Relaxed structures: P63/mmc La(0001) on Fm-3m BaF2(111)

4 cells of La(0001) on 3 of BaF2(111), with [2-1-10] along [1-21]; the film is strained by +0.5% and +0.5% in the plane and −0.5% along its normal. The learned potential PET-MAD placed the film on the substrate, for up to three pairs of terminations. DFT then relaxed up to 6 Å on each side of the interface, with the rest of the substrate held and the rest of the film rigid, and the same atoms of each slab alone.

The interface (Ba18F36La16), relaxed in r2SCAN+rVV10:
70
Lattice="0 7.5386 0 -6.5286 -3.7693 0 0 0 44.8" pbc="T T F"
F -4.352 -0.002 7.064
F -2.176 3.768 7.064
F 0 7.537 7.064
Ba -2.179 1.251 7.889
Ba -4.355 5.02 7.889
Ba -0.003 5.02 7.889
F -4.353 2.509 8.796
F -0.001 2.509 8.796
F -2.177 6.278 8.796
F -4.352 -2.511 10.533
F -6.528 1.258 10.533
F -2.175 1.258 10.533
Ba -2.181 -1.257 11.442
Ba -4.357 2.512 11.442
Ba -0.004 2.512 11.442
F -4.352 0 12.344
F 0 0 12.344
F -2.176 3.769 12.344
F -2.176 -1.256 14.12
F -4.352 2.513 14.12
F 0 2.513 14.12
Ba -4.352 0 15.009
Ba 0 0 15.009
Ba -2.176 3.769 15.009
F -4.352 -2.513 15.897
F -2.176 1.256 15.897
F 0 5.026 15.897
F -4.352 0 17.674
F 0 0 17.674
F -2.176 3.769 17.674
Ba -4.352 -2.513 18.563
Ba -2.176 1.256 18.563
Ba 0 5.026 18.563
F -2.176 -1.256 19.451
F -4.352 2.513 19.451
F 0 2.513 19.451
F -4.352 -2.513 21.228
F -2.176 1.256 21.228
F 0 5.026 21.228
Ba -2.176 -1.256 22.102
Ba -4.353 2.513 22.131
Ba 0.001 2.512 22.135
F -4.342 -0.005 23.021
F -2.177 3.781 23.021
F -0.011 7.532 23.021
F -4.353 2.513 24.781
F -0.001 2.513 24.787
F -2.176 6.28 24.777
Ba -4.307 -0.021 25.69
Ba -2.182 3.814 25.688
Ba -0.041 7.511 25.693
F -4.46 -2.561 26.606
F -6.431 1.188 26.608
F -2.169 1.37 26.599
La -5.886 0.926 29.087
La -2.192 1.98 29.093
La -4.955 4.617 29.086
La -2.166 6.282 29.776
La -6.46 -1.22 32.079
La -3.458 0.617 32.254
La -6.469 2.719 32.284
La -3.033 4.278 32.253
La -4.217 -1.3 35.297
La -0.953 0.584 35.297
La -4.217 2.469 35.297
La -0.953 4.354 35.297
La -6.41 -1.293 38.051
La -3.146 0.592 38.051
La -6.41 2.477 38.051
La -3.146 4.361 38.051

The strained slab of P63/mmc La(0001) alone (La16), relaxed in r2SCAN+rVV10:
16
Lattice="0 7.5386 0 -6.5286 -3.7693 0 0 0 22.4" pbc="T T F"
La -5.389 -3.02 6.846
La -2.18 -1.129 6.903
La -5.381 0.756 6.853
La -2.205 2.63 6.885
La -6.508 -1.123 9.676
La -3.249 0.76 9.724
La -6.496 2.649 9.665
La -3.253 4.521 9.715
La -5.413 -3.027 12.781
La -2.149 -1.142 12.781
La -5.413 0.742 12.781
La -2.149 2.627 12.781
La -4.343 -1.135 15.534
La -1.079 0.75 15.534
La -4.343 2.634 15.534
La -1.079 4.519 15.534
